Relaxed structures: In0.1875Ga0.8125As0.1875Sb0.8125/Al0.125Ga0.875Sb on In0.1875Ga0.8125Sb(001)

Each layer is strained to the substrate's lattice, and an alloy is one quasirandom cell.

Bulk In0.1875Ga0.8125As0.1875Sb0.8125, strained in its (001) plane (3 As, 13 Ga, 3 In and 13 Sb atoms), relaxed in r2SCAN+rVV10:
32
Lattice="8.7497 0 0 0 8.7497 0 0 0 12.0443" pbc="T T T"
In 0.006 0.112 0.622
Ga 0.018 4.264 0.633
Ga 4.368 0.038 0.741
Ga 4.358 4.335 0.756
Sb 2.166 4.342 2.234
Sb 6.589 4.259 2.152
Sb 2.234 0.025 2.347
Sb 6.513 0.131 2.261
In 6.545 6.538 3.734
Ga 6.629 2.237 3.839
Ga 2.205 6.509 3.776
Ga 2.117 2.241 3.865
As 8.728 2.306 5.221
Sb 4.392 2.218 5.318
Sb 0.068 6.458 5.3
Sb 4.311 6.536 5.406
In 0.006 0.117 6.709
Ga 4.362 0.04 6.836
Ga 8.674 4.271 6.791
Ga 4.469 4.334 6.902
Sb 2.177 4.325 8.272
As 6.587 4.333 8.261
Sb 2.23 0.038 8.383
Sb 6.513 0.015 8.361
Ga 6.556 6.423 9.689
Ga 6.62 2.304 9.773
Ga 2.204 6.519 9.763
Ga 2.111 2.227 9.856
As 8.74 2.298 11.16
Sb 8.739 6.459 11.192
Sb 4.366 2.216 11.26
Sb 4.393 6.529 11.294

A superlattice of the two layers (4 Al, 4 As, 39 Ga, 5 In and 44 Sb atoms), relaxed in r2SCAN:
96
Lattice="8.7497 0 0 0 8.7497 0 0 0 36.2269" pbc="T T T"
In 0.047 0.009 0.732
Ga 4.348 4.332 0.704
Ga 0.033 4.359 0.699
Ga 4.328 0.051 0.775
Sb 6.564 4.278 2.151
Sb 6.493 0.131 2.275
Sb 2.195 4.366 2.26
Sb 2.255 0.017 2.439
Ga 6.629 2.247 3.842
Ga 2.238 6.5 3.842
In 6.511 6.542 3.756
Ga 2.118 2.261 3.894
As 8.724 2.314 5.237
Sb 4.398 2.228 5.338
Sb 0.057 6.457 5.302
Sb 4.321 6.537 5.472
In 0.003 0.115 6.72
Ga 8.671 4.277 6.804
Ga 4.366 0.055 6.865
Ga 4.476 4.327 6.937
Sb 2.175 4.326 8.287
As 6.592 4.331 8.278
Sb 2.229 0.041 8.401
Sb 6.515 0.016 8.382
Ga 6.555 6.416 9.702
Ga 6.622 2.308 9.782
Ga 2.205 6.517 9.779
Ga 2.108 2.232 9.872
As 8.734 2.299 11.162
Sb 8.734 6.45 11.199
Sb 4.373 2.228 11.27
Sb 4.397 6.515 11.311
In 8.738 0.109 12.648
Ga 0.016 4.254 12.684
Ga 4.383 0.04 12.767
Ga 4.362 4.329 12.844
Sb 6.612 4.245 14.235
Sb 2.233 0.026 14.323
Sb 6.512 0.125 14.306
Sb 2.142 4.33 14.299
Ga 2.173 6.546 15.769
In 6.582 6.539 15.794
Ga 2.103 2.188 15.885
Ga 6.652 2.209 15.915
As 0.011 2.185 17.308
Sb 4.369 2.205 17.332
Sb 4.279 6.541 17.363
Sb 0.103 6.561 17.385
Al 0.02 0.128 18.743
Ga 4.348 0.011 18.821
Ga 0.026 4.259 18.753
Ga 4.347 4.36 18.859
Sb 2.173 0.042 20.327
Sb 6.571 0.008 20.272
Sb 2.163 4.336 20.341
Sb 6.584 4.365 20.281
Al 6.558 2.183 21.817
Ga 2.161 6.567 21.794
Ga 6.586 6.564 21.782
Ga 2.191 2.185 21.874
Sb 8.745 2.186 23.348
Sb 4.376 6.561 23.283
Sb 8.746 6.565 23.328
Sb 4.379 2.189 23.352
Ga 4.375 4.39 24.828
Ga 8.748 4.379 24.84
Ga 4.376 8.735 24.83
Ga 8.748 8.747 24.84
Sb 2.191 4.381 26.339
Sb 6.558 4.381 26.34
Sb 2.186 8.745 26.339
Sb 6.563 8.746 26.34
Ga 2.188 2.189 27.845
Ga 6.561 2.188 27.843
Ga 2.185 6.563 27.846
Ga 6.564 6.563 27.843
Sb 4.377 6.575 29.34
Sb 4.377 2.179 29.353
Sb 8.747 2.196 29.364
Sb 8.748 6.554 29.353
Ga 4.38 4.385 30.824
Ga 8.745 4.385 30.88
Ga 4.377 8.743 30.873
Al 8.744 8.74 30.877
Sb 2.217 4.393 32.346
Sb 6.532 4.387 32.371
Sb 2.197 8.734 32.384
Sb 6.55 8.735 32.403
Ga 2.209 2.204 33.832
Al 6.542 2.197 33.899
Ga 2.222 6.548 33.905
Ga 6.527 6.549 33.92
Sb 0.04 2.267 35.328
Sb 4.331 2.176 35.403
Sb 0.008 6.481 35.359
Sb 4.366 6.577 35.492
